Relaxed crystal structures

Na2CuP (P63/mmc), relaxed in r2SCAN:
{"group": "P6_3/mmc", "cell": {"a": 4.231, "c": 9.341}, "sites": [["Na", "4f", "1/3", "2/3", 0.5868], ["Cu", "2b", 0, 0, 0.25], ["P", "2c", "1/3", "2/3", 0.25]]}

NaNi2P (P63/mmc), relaxed in r2SCAN:
{"group": "P6_3/mmc", "cell": {"a": 3.843, "c": 10.018}, "sites": [["Ni", "4f", "1/3", "2/3", 0.0359], ["Na", "2d", "1/3", "2/3", 0.75], ["P", "2a", 0, 0, 0]]}

KPt2P (P63/mmc), relaxed in r2SCAN:
{"group": "P6_3/mmc", "cell": {"a": 4.2, "c": 11.811}, "sites": [["Pt", "4f", "1/3", "2/3", 0.0411], ["K", "2d", "1/3", "2/3", 0.75], ["P", "2a", 0, 0, 0]]}

CsPt2P (P4/nmm), relaxed in r2SCAN:
{"group": "P4/nmm", "origin": 1, "cell": {"a": 5.582, "c": 6.681}, "sites": [["Pt", "4d", 0.25, 0.25, 0], ["Cs", "2b", 0, 0, 0.5], ["P", "2c", 0, 0.5, 0.1825]]}

NaPt2P (P4/nmm), relaxed in r2SCAN:
{"group": "P4/nmm", "origin": 1, "cell": {"a": 5.499, "c": 5.101}, "sites": [["Pt", "4d", 0.25, 0.25, 0], ["Na", "2b", 0, 0, 0.5], ["P", "2c", 0, 0.5, 0.2504]]}

Na2PtP (Cmcm), relaxed in r2SCAN:
{"group": "Cmcm", "cell": {"a": 8.652, "b": 6.74, "c": 5.512}, "sites": [["Na", "8g", 0.1775, 0.6525, 0.25], ["Pt", "4a", 0, 0, 0], ["P", "4c", 0, 0.2751, 0.25]]}

KPd2P (P4/nmm), relaxed in r2SCAN:
{"group": "P4/nmm", "origin": 1, "cell": {"a": 5.55, "c": 6.03}, "sites": [["Pd", "4d", 0.25, 0.25, 0], ["K", "2b", 0, 0, 0.5], ["P", "2c", 0, 0.5, 0.2064]]}

BaPd2P (P4/nmm), relaxed in r2SCAN:
{"group": "P4/nmm", "origin": 1, "cell": {"a": 5.763, "c": 5.55}, "sites": [["Pd", "4d", 0.25, 0.25, 0], ["Ba", "2b", 0, 0, 0.5], ["P", "2c", 0, 0.5, 0.2151]]}
